Relaxed point defects in LaBN2 (R-3c)

Each is one defect in a periodic cell, named by the atoms that it adds and removes. Nearby atoms may have rearranged, and its site needn't be the most stable one. Unless it was free, the lattice is the bulk crystal's, which may come from another functional.

One B vacancy (B23La24N48, net moment 1 μB), relaxed in r2SCAN+rVV10:
95
Lattice="6.1273 -3.5376 -9.5271 0 7.0752 -9.5271 0 0 28.5814" pbc="T T T"
N 5.398 2.268 -13.71
B 4.672 3.55 -13.691
La 5.569 0 -12.504
N 4.662 0.956 -10.081
B 5.385 2.243 -10.062
N 4.616 3.494 -10.013
La 2.725 5.066 -8.892
La 3.368 1.375 -7.785
N 0.576 6.389 -7.762
B 5.275 -2.384 -7.716
N 4.812 -1.022 -7.674
N 3.205 3.601 -6.557
N 5.381 2.281 -6.546
B 4.69 3.577 -6.528
N 2.918 0.052 -5.385
La 5.546 0.042 -5.345
N 5.38 -2.239 -4.168
La 2.796 2.283 -4.174
N 1.475 4.551 -4.169
B 0.74 5.835 -4.192
La 3.329 -1.273 -2.994
N 4.669 1.003 -2.995
B 5.415 2.28 -2.985
N 4.659 3.538 -2.977
B 0.74 1.241 -1.762
N 1.475 2.524 -1.785
La 2.796 4.793 -1.781
N 1.487 -0.025 -1.725
N 4.644 -1.05 -0.693
B 5.372 -2.328 -0.596
La 3.408 1.251 -0.596
N 0.726 5.737 -0.57
N 5.437 2.24 0.505
La 0.599 3.485 0.572
N 3.205 3.474 0.602
B 4.69 3.498 0.573
N 3.334 0 1.786
La 5.636 0 1.786
N 0.576 0.686 1.807
La 2.725 2.009 2.938
N 1.426 4.5 2.918
B 0.723 5.806 2.94
N 5.437 -2.24 3.067
N 4.616 3.582 4.058
La 3.408 -1.251 4.168
B 5.372 2.328 4.169
N 4.644 1.05 4.265
N 1.487 0.025 5.298
B 0.719 1.276 5.342
La 2.771 4.785 5.315
N 1.46 2.552 5.354
N 0.755 5.788 6.536
B 5.415 -2.28 6.558
N 4.669 -1.003 6.568
La 3.329 1.273 6.567
N 5.38 2.239 7.74
La 0.559 3.522 7.728
N 3.194 3.534 7.708
B 4.672 3.525 7.737
La 5.546 -0.042 8.918
N 0.72 1.232 8.921
B 1.44 -0.052 8.95
N 2.918 -0.052 8.957
N 5.381 -2.281 10.118
La 2.715 2.192 10.141
N 1.517 4.554 10.072
B 0.764 5.829 10.08
N 4.812 1.022 11.247
B 5.275 2.384 11.289
N 4.383 3.538 11.313
La 3.368 -1.375 11.358
N 1.512 -0.02 12.476
B 0.764 1.247 12.547
La 2.715 4.884 12.486
N 1.517 2.522 12.555
B 5.385 -2.243 13.635
N 4.662 -0.956 13.654
La 3.35 1.292 13.725
N 0.72 5.844 13.706
N 3.194 3.541 14.919
La 0.559 3.553 14.899
B 1.471 0 16.077
N 2.95 0 16.077
N 0.755 1.287 16.091
N 5.398 -2.268 17.282
La 2.771 2.29 17.312
N 1.46 4.524 17.273
B 0.719 5.8 17.285
La 3.35 -1.292 18.429
N 1.512 0.02 19.678
B 0.723 1.269 19.687
N 1.426 2.575 19.709
La 0.599 3.59 22.054
B 1.44 0.052 23.204
N 0.726 1.338 23.197
